Relaxed point defects in CrN2 (P63/mmc)

Each is one defect in a periodic cell, named by the atoms that it adds and removes. Nearby atoms may have rearranged, and its site needn't be the most stable one. Unless it was free, the lattice is the bulk crystal's, which may come from another functional.

One Cr vacancy (Cr35N72, charge +2, atomic moments summing to 1.6 μB), loosely relaxed in r2SCAN:
107
Lattice="-2.714 9.4015 0 6.785 -2.3504 7.32 6.785 -2.3504 -7.32" pbc="T T T"
N 4.073 6.956 -6.681
Cr 5.427 1.534 -5.497
Cr 4.08 3.912 -5.492
Cr 5.419 6.271 -5.493
N 5.353 0.028 -4.304
N 8.228 0.049 -4.304
N 4.063 2.345 -4.333
N 6.783 2.334 -4.332
N 2.712 4.694 -4.334
N 5.432 4.69 -4.326
N 4.068 6.947 -4.302
N 6.783 -2.314 -3.035
N 9.496 -2.341 -3.004
N 2.713 0.005 -2.996
N 5.423 0.003 -3.023
N 8.11 -0.016 -3.032
N 6.788 2.344 -3
N 4.07 2.354 -3.001
N 2.719 4.698 -3
N 5.434 4.696 -2.991
N 8.142 4.707 -2.993
N 1.362 7.055 -2.999
Cr 5.426 -1.569 -1.836
Cr 8.145 -1.57 -1.838
Cr 10.848 -1.561 -1.846
Cr 1.361 0.783 -1.829
Cr 4.061 0.786 -1.82
Cr 6.781 0.786 -1.839
Cr 9.509 0.785 -1.828
Cr 2.723 3.139 -1.843
Cr 5.43 3.126 -1.835
Cr 8.143 3.136 -1.832
Cr 1.356 5.486 -1.833
Cr 4.073 5.475 -1.823
Cr 6.787 5.493 -1.833
Cr 0 7.839 -1.833
N 9.498 -2.348 -0.668
N 2.708 0.004 -0.663
N 5.422 0 -0.672
N 8.14 0.001 -0.677
N 10.854 0.002 -0.668
N 4.074 2.349 -0.67
N 6.786 2.348 -0.671
N 9.498 2.349 -0.668
N 0.004 4.694 -0.665
N 2.721 4.701 -0.667
N 5.431 4.697 -0.671
N 8.147 4.705 -0.666
N -1.353 7.047 -0.671
N 4.071 7.048 -0.673
N 1.353 7.052 -0.671
N 12.21 -2.348 -0.643
N 1.325 2.335 -0.631
N 12.149 -2.302 0.637
N 1.447 2.408 0.636
N 6.785 -2.35 0.665
N 9.492 -2.342 0.665
N 2.704 0.007 0.666
N 5.427 0.001 0.664
N 8.136 0.002 0.66
N 10.851 0 0.667
N 9.5 2.345 0.667
N 4.078 2.356 0.665
N 6.786 2.351 0.663
N 0.004 4.694 0.666
N 2.721 4.708 0.666
N 5.435 4.703 0.662
N 8.151 4.715 0.665
N -1.35 7.045 0.664
N 1.36 7.055 0.661
Cr 10.88 -3.115 1.832
Cr 4.065 -0.779 1.827
Cr 6.781 -0.784 1.828
Cr 9.486 -0.777 1.827
Cr 2.703 1.577 1.827
Cr 5.427 1.565 1.827
Cr 8.135 1.566 1.827
Cr 1.358 3.909 1.83
Cr 4.081 3.92 1.827
Cr 6.791 3.92 1.827
Cr 9.509 3.926 1.825
Cr 0.006 6.263 1.829
Cr 2.711 6.275 1.828
Cr 5.43 6.261 1.824
N 9.491 -2.346 2.989
N 2.703 0.005 2.987
N 5.427 0 2.991
N 8.136 0.001 2.991
N 6.786 2.346 2.99
N 4.077 2.353 2.988
N 2.722 4.707 2.989
N 5.434 4.699 2.99
N 8.147 4.707 2.991
N 4.072 7.05 2.991
N 1.355 7.053 2.993
N 6.786 -2.351 4.328
N 5.426 0.004 4.328
N 8.143 0.004 4.329
N 4.074 2.353 4.322
N 6.786 2.352 4.324
N 2.718 4.707 4.325
N 5.43 4.699 4.324
Cr 5.425 -1.566 5.492
Cr 6.787 0.788 5.492
Cr 5.433 3.129 5.489
Cr 4.079 5.478 5.482
N 6.782 -2.317 6.686

One Cr vacancy (Cr35N72, charge +4), loosely relaxed in r2SCAN:
107
Lattice="-2.714 9.4015 0 6.785 -2.3504 7.32 6.785 -2.3504 -7.32" pbc="T T T"
N 4.076 6.958 -6.684
Cr 5.435 1.549 -5.498
Cr 4.087 3.92 -5.491
Cr 5.421 6.279 -5.491
N 5.352 0.042 -4.304
N 8.224 0.049 -4.303
N 4.064 2.349 -4.332
N 6.781 2.337 -4.329
N 2.714 4.694 -4.332
N 5.432 4.696 -4.323
N 4.058 6.963 -4.309
N 8.084 -0.029 -3.051
N 6.779 -2.303 -3.047
N 9.501 -2.337 -3.007
N 2.714 0.005 -2.999
N 5.454 -0.009 -3.038
N 6.792 2.349 -3.001
N 4.071 2.362 -3.003
N 2.729 4.693 -3.001
N 5.436 4.699 -2.989
N 8.14 4.699 -2.995
N 1.357 7.051 -2.997
Cr 5.419 -1.57 -1.832
Cr 8.148 -1.567 -1.84
Cr 10.846 -1.558 -1.845
Cr 1.365 0.781 -1.829
Cr 4.064 0.79 -1.821
Cr 6.787 0.792 -1.838
Cr 9.504 0.787 -1.822
Cr 2.723 3.134 -1.846
Cr 5.429 3.125 -1.837
Cr 8.152 3.124 -1.832
Cr 1.36 5.482 -1.831
Cr 4.071 5.48 -1.826
Cr 6.787 5.493 -1.833
Cr -0.007 7.84 -1.833
N 9.501 -2.353 -0.666
N 2.712 0.007 -0.662
N 5.421 -0.001 -0.67
N 8.141 0.001 -0.671
N 10.85 0.015 -0.665
N 4.073 2.347 -0.669
N 9.508 2.334 -0.662
N 6.787 2.353 -0.666
N 0.004 4.698 -0.665
N 2.73 4.695 -0.667
N 5.426 4.695 -0.67
N 8.141 4.697 -0.666
N 1.35 7.049 -0.669
N -1.357 7.053 -0.669
N 4.066 7.05 -0.673
N 12.237 -2.368 -0.628
N 1.31 2.329 -0.615
N 12.136 -2.308 0.637
N 1.439 2.406 0.642
N 6.786 -2.347 0.661
N 9.492 -2.341 0.661
N 2.707 0.009 0.664
N 5.429 0.002 0.662
N 8.142 0.003 0.662
N 10.858 0.007 0.666
N 9.499 2.345 0.669
N 4.078 2.35 0.662
N 6.787 2.35 0.662
N 0.008 4.7 0.663
N 2.722 4.706 0.662
N 5.43 4.703 0.659
N 8.151 4.712 0.661
N -1.35 7.052 0.662
N 1.361 7.057 0.66
Cr 10.875 -3.129 1.831
Cr 4.066 -0.779 1.829
Cr 6.783 -0.784 1.829
Cr 9.495 -0.779 1.827
Cr 2.7 1.574 1.821
Cr 5.426 1.562 1.829
Cr 8.137 1.565 1.83
Cr 1.354 3.915 1.83
Cr 4.077 3.912 1.826
Cr 6.789 3.92 1.826
Cr 9.505 3.927 1.827
Cr 0.007 6.266 1.829
Cr 2.712 6.273 1.826
Cr 5.428 6.259 1.824
N 9.491 -2.351 2.991
N 2.701 0.005 2.988
N 5.426 -0.001 2.995
N 8.138 -0.004 2.993
N 4.072 2.349 2.99
N 6.786 2.344 2.994
N 2.716 4.706 2.989
N 5.427 4.696 2.99
N 8.145 4.698 2.994
N 4.07 7.05 2.991
N 1.356 7.051 2.997
N 6.784 -2.35 4.325
N 5.424 0.004 4.328
N 8.144 0.002 4.328
N 4.068 2.351 4.321
N 6.79 2.352 4.323
N 2.734 4.704 4.319
N 5.42 4.697 4.319
Cr 5.421 -1.572 5.493
Cr 6.787 0.794 5.492
Cr 5.429 3.133 5.489
Cr 4.077 5.481 5.477
N 6.779 -2.298 6.7

One Cr vacancy (Cr35N72, charge -2, atomic moments summing to 1.8 μB), loosely relaxed in r2SCAN:
107
Lattice="-2.714 9.4015 0 6.785 -2.3504 7.32 6.785 -2.3504 -7.32" pbc="T T T"
N 4.076 6.966 -6.672
Cr 5.405 1.529 -5.496
Cr 4.07 3.903 -5.492
Cr 5.387 6.258 -5.494
N 5.353 0.038 -4.311
N 8.218 0.04 -4.314
N 4.064 2.346 -4.332
N 6.784 2.321 -4.339
N 2.715 4.694 -4.334
N 5.43 4.683 -4.331
N 4.068 6.966 -4.312
N 9.485 -2.344 -3.006
N 2.707 0.007 -2.991
N 5.407 0.013 -3.017
N 8.162 0.011 -3.019
N 6.788 2.338 -3.002
N 4.07 2.35 -2.995
N 2.717 4.699 -2.996
N 5.432 4.693 -2.993
N 8.143 4.703 -2.992
N 4.07 7.032 -3.019
N 1.367 7.06 -3
Cr 5.428 -1.566 -1.838
Cr 8.137 -1.565 -1.84
Cr 10.845 -1.563 -1.849
Cr 1.352 0.786 -1.825
Cr 4.06 0.79 -1.816
Cr 6.786 0.78 -1.84
Cr 9.507 0.789 -1.821
Cr 2.72 3.139 -1.845
Cr 5.434 3.13 -1.835
Cr 8.146 3.134 -1.833
Cr 1.36 5.484 -1.834
Cr 4.073 5.478 -1.82
Cr 6.787 5.487 -1.832
Cr 0.001 7.838 -1.831
N 9.491 -2.346 -0.674
N 2.701 0.006 -0.661
N 5.421 0.002 -0.676
N 8.141 0.003 -0.677
N 10.854 -0.003 -0.672
N 6.79 2.348 -0.675
N 9.502 2.348 -0.669
N 4.076 2.357 -0.669
N 0.002 4.688 -0.664
N 2.719 4.702 -0.669
N 5.437 4.7 -0.672
N 8.154 4.707 -0.664
N -1.354 7.043 -0.673
N 4.069 7.05 -0.675
N 1.355 7.052 -0.672
N 12.193 -2.339 -0.648
N 1.374 2.363 -0.646
N 12.144 -2.305 0.646
N 1.432 2.397 0.646
N 6.782 -2.346 0.667
N 9.487 -2.342 0.665
N 2.686 0.013 0.675
N 5.42 0.002 0.666
N 8.132 0.005 0.664
N 10.849 -0.002 0.665
N 9.501 2.344 0.669
N 4.082 2.364 0.668
N 6.788 2.355 0.665
N 0.003 4.674 0.673
N 2.723 4.707 0.668
N 5.444 4.704 0.667
N 8.166 4.718 0.673
N -1.353 7.034 0.665
N 1.35 7.053 0.667
Cr 10.873 -3.095 1.829
Cr 4.057 -0.778 1.827
Cr 6.778 -0.779 1.827
Cr 9.483 -0.776 1.827
Cr 2.698 1.606 1.829
Cr 5.43 1.568 1.826
Cr 8.137 1.568 1.827
Cr 1.38 3.884 1.826
Cr 4.088 3.931 1.827
Cr 6.8 3.925 1.827
Cr 9.542 3.917 1.827
Cr 0.001 6.253 1.829
Cr 2.711 6.273 1.826
Cr 5.427 6.269 1.827
N 6.781 -2.348 2.987
N 9.486 -2.343 2.99
N 2.686 0.011 2.978
N 5.419 0.001 2.988
N 8.132 0.004 2.99
N 4.082 2.361 2.986
N 6.788 2.354 2.987
N 2.723 4.706 2.986
N 5.443 4.702 2.987
N 8.166 4.714 2.983
N 1.352 7.053 2.988
N 6.785 -2.351 4.329
N 5.422 0.004 4.33
N 8.141 0.004 4.331
N 4.076 2.356 4.324
N 6.789 2.351 4.327
N 2.719 4.703 4.324
N 5.437 4.7 4.326
Cr 5.431 -1.564 5.493
Cr 6.786 0.783 5.493
Cr 5.436 3.13 5.489
Cr 4.074 5.477 5.474
N 4.072 7.029 6.673

One Cr vacancy (Cr35N72, charge -4), loosely relaxed in r2SCAN:
107
Lattice="-2.714 9.4015 0 6.785 -2.3504 7.32 6.785 -2.3504 -7.32" pbc="T T T"
N 4.07 6.969 -6.661
Cr 5.409 1.545 -5.494
Cr 4.07 3.899 -5.492
Cr 5.401 6.255 -5.494
N 5.356 0.036 -4.323
N 8.213 0.041 -4.326
N 4.063 2.344 -4.329
N 6.786 2.324 -4.339
N 2.717 4.693 -4.331
N 5.429 4.685 -4.332
N 4.071 6.973 -4.324
N 9.488 -2.347 -3.004
N 2.704 0.01 -2.986
N 5.402 0.013 -3.028
N 8.162 0.014 -3.031
N 4.066 2.35 -2.99
N 6.789 2.341 -3
N 2.717 4.697 -2.992
N 5.431 4.691 -2.991
N 8.147 4.703 -2.99
N 4.069 7.027 -3.031
N 1.363 7.057 -2.995
Cr 8.131 -1.562 -1.851
Cr 10.843 -1.563 -1.852
Cr 5.432 -1.563 -1.843
Cr 1.346 0.788 -1.817
Cr 4.06 0.79 -1.815
Cr 6.782 0.776 -1.847
Cr 9.504 0.79 -1.827
Cr 2.718 3.137 -1.838
Cr 5.435 3.128 -1.835
Cr 8.146 3.133 -1.835
Cr 1.361 5.484 -1.83
Cr 4.077 5.479 -1.821
Cr 6.788 5.488 -1.836
Cr 0.002 7.838 -1.83
N 6.784 -2.35 -0.679
N 9.487 -2.343 -0.679
N 2.704 0.003 -0.663
N 5.422 0.002 -0.678
N 8.14 0.003 -0.682
N 10.85 -0.003 -0.677
N 6.791 2.346 -0.677
N 9.502 2.345 -0.673
N 4.079 2.359 -0.67
N 0.001 4.692 -0.667
N 2.721 4.704 -0.67
N 5.439 4.7 -0.674
N 8.15 4.704 -0.668
N -1.354 7.04 -0.674
N 1.359 7.054 -0.674
N 12.185 -2.337 -0.638
N 1.377 2.363 -0.634
N 6.783 -2.346 0.665
N 9.49 -2.341 0.662
N 12.143 -2.31 0.656
N 2.689 0.01 0.676
N 5.42 0.004 0.666
N 8.133 0.006 0.661
N 10.847 -0.005 0.662
N 9.502 2.346 0.667
N 1.424 2.39 0.659
N 4.08 2.364 0.669
N 6.791 2.353 0.665
N 0.001 4.675 0.673
N 2.724 4.706 0.669
N 5.446 4.706 0.667
N 8.165 4.714 0.67
N -1.356 7.034 0.666
N 1.351 7.051 0.669
Cr 10.86 -3.11 1.828
Cr 4.061 -0.779 1.828
Cr 6.779 -0.778 1.827
Cr 9.481 -0.775 1.827
Cr 2.709 1.594 1.827
Cr 5.433 1.571 1.827
Cr 8.14 1.566 1.828
Cr 1.376 3.899 1.827
Cr 4.092 3.932 1.826
Cr 6.8 3.923 1.827
Cr 9.523 3.911 1.828
Cr 0.001 6.253 1.827
Cr 2.714 6.274 1.828
Cr 5.428 6.273 1.828
N 6.782 -2.347 2.989
N 9.49 -2.342 2.993
N 2.689 0.01 2.977
N 5.42 0.004 2.988
N 8.132 0.004 2.993
N 4.08 2.363 2.985
N 6.791 2.355 2.987
N 2.722 4.704 2.985
N 5.445 4.705 2.987
N 8.163 4.713 2.983
N 1.352 7.052 2.987
N 6.785 -2.351 4.333
N 5.423 0.004 4.332
N 8.139 0.004 4.337
N 6.791 2.349 4.33
N 4.078 2.359 4.324
N 2.723 4.705 4.325
N 5.44 4.702 4.328
Cr 5.435 -1.56 5.5
Cr 6.783 0.779 5.5
Cr 5.437 3.128 5.488
Cr 4.076 5.476 5.476
N 4.069 7.026 6.684

One Cr vacancy (Cr35N72, charge +3, atomic moments summing to 0.8 μB), loosely relaxed in r2SCAN:
107
Lattice="-2.714 9.4015 0 6.785 -2.3504 7.32 6.785 -2.3504 -7.32" pbc="T T T"
N 4.072 6.949 -6.684
Cr 5.43 1.561 -5.493
Cr 4.08 3.918 -5.493
Cr 5.425 6.273 -5.493
N 5.334 0.055 -4.301
N 8.231 0.051 -4.3
N 6.785 2.343 -4.33
N 4.064 2.353 -4.33
N 2.713 4.696 -4.333
N 5.433 4.693 -4.326
N 4.067 6.947 -4.31
N 6.784 -2.312 -3.045
N 9.5 -2.341 -3.005
N 2.71 0.001 -2.997
N 5.462 -0.017 -3.037
N 8.105 -0.019 -3.034
N 4.071 2.359 -2.998
N 6.788 2.351 -3.001
N 2.722 4.697 -3
N 5.436 4.697 -2.992
N 8.139 4.704 -2.994
N 1.36 7.052 -3.002
Cr 5.421 -1.571 -1.838
Cr 8.145 -1.571 -1.839
Cr 10.847 -1.559 -1.843
Cr 1.359 0.783 -1.828
Cr 4.055 0.786 -1.823
Cr 6.783 0.794 -1.838
Cr 9.506 0.789 -1.825
Cr 2.718 3.139 -1.843
Cr 5.434 3.127 -1.835
Cr 8.143 3.136 -1.832
Cr 1.359 5.484 -1.833
Cr 4.074 5.478 -1.824
Cr 6.785 5.491 -1.833
Cr 0.004 7.838 -1.834
N 9.497 -2.35 -0.67
N 2.707 0.003 -0.662
N 5.422 0 -0.674
N 8.139 0.001 -0.674
N 10.857 0.007 -0.668
N 4.074 2.348 -0.67
N 9.499 2.347 -0.667
N 6.788 2.352 -0.669
N 0.006 4.697 -0.662
N 2.724 4.699 -0.666
N 5.43 4.695 -0.669
N 8.141 4.703 -0.666
N -1.35 7.046 -0.672
N 1.355 7.048 -0.671
N 4.069 7.051 -0.674
N 12.244 -2.368 -0.629
N 1.327 2.335 -0.625
N 12.12 -2.298 0.638
N 1.444 2.405 0.641
N 6.782 -2.348 0.662
N 9.489 -2.344 0.663
N 2.706 0.008 0.666
N 5.426 0.002 0.661
N 8.136 0.003 0.662
N 10.853 0.007 0.665
N 6.785 2.348 0.664
N 9.5 2.346 0.667
N 4.077 2.352 0.663
N 0.01 4.696 0.666
N 2.721 4.707 0.666
N 5.431 4.702 0.662
N 8.144 4.71 0.664
N -1.349 7.048 0.661
N 1.361 7.056 0.66
Cr 10.862 -3.129 1.825
Cr 4.065 -0.779 1.827
Cr 6.781 -0.785 1.827
Cr 9.491 -0.778 1.828
Cr 2.703 1.574 1.827
Cr 5.427 1.562 1.829
Cr 8.137 1.567 1.827
Cr 1.358 3.911 1.83
Cr 4.079 3.916 1.828
Cr 6.79 3.916 1.827
Cr 9.507 3.924 1.824
Cr 0.008 6.266 1.827
Cr 2.711 6.274 1.828
Cr 5.424 6.26 1.824
N 9.486 -2.349 2.989
N 2.704 0.002 2.988
N 5.426 0 2.994
N 8.135 0.001 2.991
N 4.077 2.35 2.99
N 6.787 2.342 2.992
N 2.721 4.706 2.989
N 5.432 4.696 2.991
N 8.149 4.699 2.99
N 4.069 7.049 2.992
N 1.356 7.053 2.993
N 6.783 -2.349 4.328
N 5.425 0.004 4.33
N 8.141 0.003 4.328
N 4.075 2.352 4.323
N 6.791 2.353 4.323
N 2.718 4.706 4.323
N 5.431 4.697 4.324
Cr 5.418 -1.569 5.492
Cr 6.788 0.793 5.494
Cr 5.439 3.126 5.49
Cr 4.078 5.478 5.481
N 6.783 -2.309 6.692

One Cr vacancy (Cr35N72, charge +1, atomic moments summing to 0.8 μB), loosely relaxed in r2SCAN:
107
Lattice="-2.714 9.4015 0 6.785 -2.3504 7.32 6.785 -2.3504 -7.32" pbc="T T T"
N 4.082 6.974 -6.677
Cr 5.43 1.547 -5.496
Cr 4.079 3.908 -5.493
Cr 5.408 6.28 -5.495
N 5.358 0.034 -4.31
N 8.219 0.047 -4.307
N 4.064 2.345 -4.331
N 6.781 2.339 -4.332
N 2.718 4.697 -4.335
N 5.428 4.69 -4.329
N 4.064 6.97 -4.308
N 9.496 -2.341 -3.003
N 2.709 0.003 -2.994
N 5.42 0.005 -3.025
N 8.096 -0.025 -3.035
N 6.789 2.349 -3
N 4.07 2.354 -2.997
N 2.723 4.696 -3
N 5.433 4.695 -2.993
N 8.143 4.705 -2.991
N 4.067 7.041 -3.025
N 1.366 7.058 -2.998
Cr 5.433 -1.565 -1.839
Cr 8.139 -1.572 -1.84
Cr 10.847 -1.564 -1.845
Cr 1.355 0.783 -1.827
Cr 4.06 0.784 -1.821
Cr 6.777 0.79 -1.841
Cr 9.503 0.787 -1.829
Cr 2.72 3.14 -1.844
Cr 5.433 3.13 -1.835
Cr 8.147 3.134 -1.832
Cr 1.359 5.485 -1.832
Cr 4.075 5.477 -1.823
Cr 6.785 5.49 -1.832
Cr -0.001 7.835 -1.833
N 9.494 -2.35 -0.67
N 2.705 0.006 -0.664
N 5.421 0.002 -0.673
N 8.137 -0.001 -0.678
N 10.851 0.003 -0.672
N 9.502 2.345 -0.667
N 4.074 2.351 -0.671
N 6.787 2.351 -0.672
N 0.005 4.697 -0.664
N 2.719 4.702 -0.669
N 5.435 4.697 -0.67
N 8.15 4.707 -0.665
N -1.355 7.046 -0.671
N 4.071 7.048 -0.672
N 1.355 7.052 -0.673
N 12.214 -2.351 -0.64
N 1.32 2.332 -0.629
N 12.147 -2.3 0.641
N 1.442 2.407 0.64
N 6.785 -2.349 0.666
N 9.493 -2.345 0.664
N 2.699 0.005 0.665
N 5.426 0.003 0.664
N 8.137 0.004 0.661
N 10.851 0 0.664
N 9.505 2.346 0.668
N 4.077 2.356 0.664
N 6.788 2.353 0.664
N 0.002 4.696 0.667
N 2.718 4.707 0.666
N 5.438 4.701 0.664
N 8.159 4.717 0.667
N -1.354 7.045 0.664
N 1.36 7.056 0.66
Cr 10.881 -3.118 1.833
Cr 4.061 -0.778 1.827
Cr 6.782 -0.782 1.827
Cr 9.488 -0.779 1.827
Cr 2.7 1.576 1.827
Cr 5.428 1.565 1.828
Cr 8.139 1.572 1.826
Cr 1.356 3.911 1.83
Cr 4.078 3.919 1.827
Cr 6.798 3.92 1.828
Cr 9.53 3.936 1.83
Cr 0.005 6.268 1.828
Cr 2.711 6.275 1.828
Cr 5.431 6.261 1.825
N 6.785 -2.351 2.989
N 9.493 -2.349 2.99
N 2.697 0.004 2.987
N 5.425 0.001 2.991
N 8.137 0.003 2.991
N 6.789 2.347 2.991
N 4.075 2.351 2.988
N 2.718 4.705 2.988
N 5.437 4.697 2.989
N 8.158 4.709 2.993
N 1.355 7.054 2.994
N 5.424 0.005 4.329
N 8.141 0.005 4.33
N 4.072 2.352 4.324
N 6.788 2.354 4.325
N 2.719 4.706 4.324
N 5.432 4.699 4.324
N 4.071 7.049 4.327
Cr 5.429 -1.566 5.494
Cr 6.784 0.791 5.494
Cr 5.434 3.13 5.489
Cr 4.077 5.479 5.48
N 4.071 7.039 6.678

One Cr vacancy (Cr35N72, charge -1, atomic moments summing to 0.9 μB), loosely relaxed in r2SCAN:
107
Lattice="-2.714 9.4015 0 6.785 -2.3504 7.32 6.785 -2.3504 -7.32" pbc="T T T"
N 4.082 6.978 -6.672
Cr 5.411 1.53 -5.495
Cr 4.076 3.903 -5.492
Cr 5.39 6.267 -5.494
N 5.361 0.041 -4.312
N 8.222 0.037 -4.314
N 4.063 2.343 -4.33
N 6.789 2.322 -4.338
N 2.716 4.697 -4.334
N 5.427 4.684 -4.329
N 4.069 6.972 -4.311
N 9.488 -2.342 -3.003
N 2.708 0.006 -2.992
N 5.414 0.011 -3.022
N 8.163 0.011 -3.022
N 6.789 2.339 -3.002
N 4.068 2.35 -2.994
N 2.718 4.699 -2.997
N 5.431 4.691 -2.992
N 8.142 4.703 -2.991
N 4.069 7.042 -3.023
N 1.365 7.057 -2.996
Cr 5.429 -1.565 -1.84
Cr 8.136 -1.561 -1.842
Cr 10.846 -1.563 -1.848
Cr 1.353 0.789 -1.825
Cr 4.061 0.788 -1.82
Cr 6.786 0.78 -1.842
Cr 9.504 0.79 -1.825
Cr 2.72 3.139 -1.842
Cr 5.433 3.126 -1.835
Cr 8.148 3.13 -1.834
Cr 1.359 5.483 -1.831
Cr 4.075 5.479 -1.823
Cr 6.784 5.489 -1.834
Cr 0 7.838 -1.83
N 9.491 -2.347 -0.673
N 2.701 0.005 -0.662
N 5.422 0.001 -0.675
N 8.142 0.004 -0.676
N 10.851 -0.003 -0.673
N 6.79 2.346 -0.675
N 9.501 2.347 -0.667
N 4.076 2.354 -0.669
N 0.002 4.689 -0.665
N 2.723 4.704 -0.669
N 5.435 4.698 -0.673
N 8.148 4.705 -0.67
N -1.356 7.042 -0.673
N 4.07 7.049 -0.674
N 1.355 7.053 -0.673
N 12.2 -2.343 -0.644
N 1.374 2.365 -0.644
N 12.148 -2.303 0.645
N 1.432 2.408 0.645
N 6.782 -2.348 0.666
N 9.492 -2.344 0.664
N 2.693 0.017 0.671
N 5.42 0.002 0.665
N 8.133 0.005 0.664
N 10.848 -0.004 0.664
N 9.502 2.348 0.67
N 4.079 2.362 0.667
N 6.787 2.352 0.664
N 0.011 4.679 0.669
N 2.723 4.708 0.668
N 5.44 4.704 0.664
N 8.156 4.712 0.663
N -1.356 7.038 0.664
N 1.351 7.054 0.665
Cr 10.878 -3.123 1.828
Cr 4.057 -0.779 1.828
Cr 6.779 -0.782 1.827
Cr 9.483 -0.778 1.828
Cr 2.693 1.59 1.83
Cr 5.424 1.567 1.827
Cr 8.136 1.571 1.827
Cr 1.372 3.888 1.824
Cr 4.087 3.925 1.827
Cr 6.798 3.921 1.827
Cr 9.523 3.932 1.828
Cr 0.002 6.258 1.827
Cr 2.709 6.274 1.828
Cr 5.43 6.264 1.825
N 6.783 -2.35 2.989
N 9.491 -2.347 2.99
N 2.693 0.017 2.983
N 5.42 0 2.989
N 8.132 0.004 2.99
N 6.787 2.348 2.991
N 4.077 2.358 2.987
N 2.725 4.705 2.985
N 5.438 4.701 2.991
N 8.155 4.709 2.992
N 1.35 7.052 2.991
N 6.786 -2.349 4.329
N 5.423 0.004 4.329
N 8.142 0.006 4.33
N 4.073 2.355 4.323
N 6.789 2.35 4.328
N 2.721 4.703 4.321
N 5.434 4.7 4.328
Cr 5.429 -1.563 5.496
Cr 6.786 0.781 5.495
Cr 5.433 3.127 5.49
Cr 4.073 5.479 5.479
N 4.074 7.042 6.678

One Cr vacancy (Cr35N72, charge -3, atomic moments summing to 0.9 μB), loosely relaxed in r2SCAN:
107
Lattice="-2.714 9.4015 0 6.785 -2.3504 7.32 6.785 -2.3504 -7.32" pbc="T T T"
N 4.072 6.979 -6.663
Cr 5.389 1.529 -5.494
Cr 4.072 3.898 -5.492
Cr 5.396 6.255 -5.493
N 5.359 0.044 -4.318
N 8.215 0.045 -4.321
N 4.057 2.343 -4.327
N 6.782 2.315 -4.344
N 2.717 4.694 -4.332
N 5.429 4.683 -4.331
N 4.071 6.981 -4.321
N 9.488 -2.346 -3.003
N 2.702 0.007 -2.988
N 5.402 0.017 -3.024
N 8.164 0.016 -3.027
N 4.065 2.348 -2.99
N 6.788 2.337 -3.005
N 2.717 4.697 -2.993
N 5.431 4.69 -2.992
N 8.145 4.704 -2.99
N 4.068 7.037 -3.029
N 1.364 7.056 -2.995
Cr 5.429 -1.562 -1.843
Cr 8.134 -1.562 -1.849
Cr 10.844 -1.564 -1.85
Cr 1.348 0.788 -1.818
Cr 4.059 0.788 -1.816
Cr 6.783 0.777 -1.845
Cr 9.506 0.79 -1.826
Cr 2.719 3.138 -1.839
Cr 5.436 3.127 -1.835
Cr 8.147 3.132 -1.837
Cr 1.361 5.483 -1.829
Cr 4.076 5.481 -1.824
Cr 6.787 5.49 -1.836
Cr 0.001 7.837 -1.83
N 6.783 -2.349 -0.679
N 9.487 -2.345 -0.676
N 2.703 0.003 -0.663
N 5.422 0.002 -0.677
N 8.141 0.003 -0.68
N 10.849 -0.005 -0.676
N 6.792 2.346 -0.677
N 9.502 2.346 -0.672
N 4.08 2.357 -0.67
N 0.001 4.689 -0.662
N 2.725 4.705 -0.672
N 5.439 4.701 -0.675
N 8.15 4.704 -0.67
N -1.354 7.04 -0.673
N 1.356 7.053 -0.674
N 12.189 -2.335 -0.641
N 1.378 2.366 -0.638
N 6.781 -2.345 0.664
N 9.486 -2.342 0.664
N 12.148 -2.3 0.652
N 2.689 0.011 0.674
N 5.42 0.002 0.666
N 8.132 0.006 0.662
N 10.842 -0.005 0.662
N 9.502 2.346 0.667
N 1.427 2.398 0.654
N 4.085 2.364 0.668
N 6.791 2.353 0.664
N 0.001 4.668 0.678
N 2.731 4.709 0.666
N 5.447 4.706 0.665
N 8.164 4.713 0.667
N -1.356 7.033 0.665
N 1.35 7.051 0.667
Cr 10.858 -3.12 1.828
Cr 4.061 -0.781 1.828
Cr 6.778 -0.779 1.827
Cr 9.479 -0.775 1.828
Cr 2.71 1.591 1.827
Cr 5.434 1.57 1.827
Cr 8.139 1.569 1.827
Cr 1.398 3.889 1.827
Cr 4.097 3.932 1.826
Cr 6.799 3.921 1.826
Cr 9.524 3.914 1.828
Cr 0.002 6.252 1.827
Cr 2.711 6.275 1.828
Cr 5.425 6.271 1.827
N 6.781 -2.346 2.989
N 9.485 -2.344 2.992
N 2.689 0.011 2.98
N 5.42 0.002 2.988
N 8.131 0.005 2.993
N 4.084 2.362 2.986
N 6.791 2.353 2.989
N 2.731 4.707 2.987
N 5.445 4.705 2.989
N 8.162 4.713 2.986
N 1.35 7.052 2.989
N 6.784 -2.349 4.332
N 5.423 0.004 4.331
N 8.139 0.005 4.336
N 6.791 2.349 4.33
N 4.078 2.356 4.324
N 2.725 4.704 4.325
N 5.438 4.701 4.329
Cr 5.433 -1.561 5.5
Cr 6.783 0.781 5.499
Cr 5.436 3.127 5.49
Cr 4.076 5.479 5.479
N 4.07 7.032 6.682
